Relaxed structures from a DFT study of the aqueous cleavage of the Si-Si bond of Si(SiH3)2(OH)-SiH3 (a cluster model of silicon) by HF2⁻; 2 further explicit waters

They can include metastable forms and fragments. Learned potentials proposed many of the starting structures.

The reactants' complex (2 F, 15 H, 3 O and 4 Si atoms, charge -1, singlet), relaxed in B3LYP-D4 in a continuum of water:
24
pbc="F F F"
O -1.042 0.221 0.96
Si 0.615 0.443 0.928
Si 1.207 2.579 1.723
Si 1.484 0.192 -1.247
Si 1.558 -1.193 2.324
F -2.358 0.581 -2.775
F -2.347 1.632 -0.745
O -1.681 -2.01 -2.576
O -1.877 -2.366 0.203
H -1.578 0.782 0.327
H 2.686 2.732 1.686
H 0.604 3.647 0.88
H 0.747 2.779 3.124
H 0.902 1.194 -2.18
H 2.959 0.392 -1.208
H 1.208 -1.165 -1.791
H 1.009 -1.098 3.703
H 1.294 -2.562 1.806
H 3.03 -0.985 2.385
H -2.354 1.094 -1.797
H -1.901 -1.054 -2.681
H -0.74 -2.073 -2.802
H -1.811 -2.282 -0.775
H -1.613 -1.481 0.529

The products' complex (2 F, 15 H, 3 O and 4 Si atoms, charge -1, singlet), relaxed in B3LYP-D4 in a continuum of water:
24
pbc="F F F"
O 1.335 2.137 -0.319
Si 0.162 1.241 0.526
Si -1.848 0.762 -0.609
Si 0.559 0.688 2.781
Si -0.576 -2.929 0.934
F -0.601 2.745 1.106
F 0.95 -0.243 -0.051
O 1.086 -1.177 -2.583
O 1.347 1.607 -3.088
H 1.22 3.092 -0.2
H -2.965 0.552 0.359
H -2.253 1.918 -1.463
H -1.82 -0.437 -1.493
H 1.379 -0.535 3.01
H -0.73 0.482 3.506
H 1.252 1.811 3.482
H 0.829 -2.97 1.403
H -0.62 -2.912 -0.546
H -1.28 -4.144 1.421
H 1.007 -0.92 -1.638
H 1.249 0.632 -3.065
H 0.209 -1.516 -2.816
H -1.262 -1.734 1.479
H 1.37 1.851 -2.137

An intermediate (2 F, 15 H, 3 O and 4 Si atoms, charge -1, singlet), relaxed in B3LYP-D4 in a continuum of water:
24
pbc="F F F"
O -1.386 1.046 -0.279
Si -0.038 -0.27 -0.289
Si -1.502 -2.063 -0.682
Si 0.601 0.24 1.912
Si 1.152 0.649 -2.094
F 1.325 -1.579 -0.208
F -0.751 3.335 0.178
O 3.981 -1.235 0.037
O -3.243 0.439 1.687
H -1.919 1.073 -1.09
H -1.004 -2.928 -1.788
H -2.885 -1.637 -1.042
H -1.609 -2.928 0.527
H 2.017 0.702 1.945
H 0.528 -0.982 2.761
H -0.222 1.289 2.575
H 2.449 1.221 -1.632
H 1.482 -0.392 -3.109
H 0.418 1.74 -2.797
H -1.021 2.372 -0.015
H 4.117 -0.28 -0.05
H 3.007 -1.351 -0.047
H -2.588 0.699 0.998
H -2.91 0.841 2.502

An intermediate (2 F, 15 H, 3 O and 4 Si atoms, charge -1, singlet), relaxed in B3LYP-D4 in a continuum of water:
24
pbc="F F F"
O -0.518 -0.435 -1.639
Si 0.018 1.087 -1.304
Si -1.07 1.99 0.585
Si 2.369 1.088 -1.443
Si 1.708 -0.303 2.16
F -0.472 2.052 -2.549
F -2.009 -2.813 0.952
O 0.219 -2.441 0.208
O -2.971 -0.979 -0.817
H -1.474 -0.645 -1.416
H -1.235 0.976 1.654
H -0.321 3.159 1.113
H -2.421 2.459 0.166
H 2.96 -0.114 -0.808
H 2.746 1.098 -2.885
H 2.918 2.314 -0.812
H 3.205 -0.286 2.456
H 1.642 1.069 1.489
H 1.227 0.147 3.537
H -1 -2.658 0.645
H 0.097 -1.839 -0.562
H 0.71 -1.848 0.893
H -3.558 -1.399 -1.466
H -2.771 -1.68 -0.156
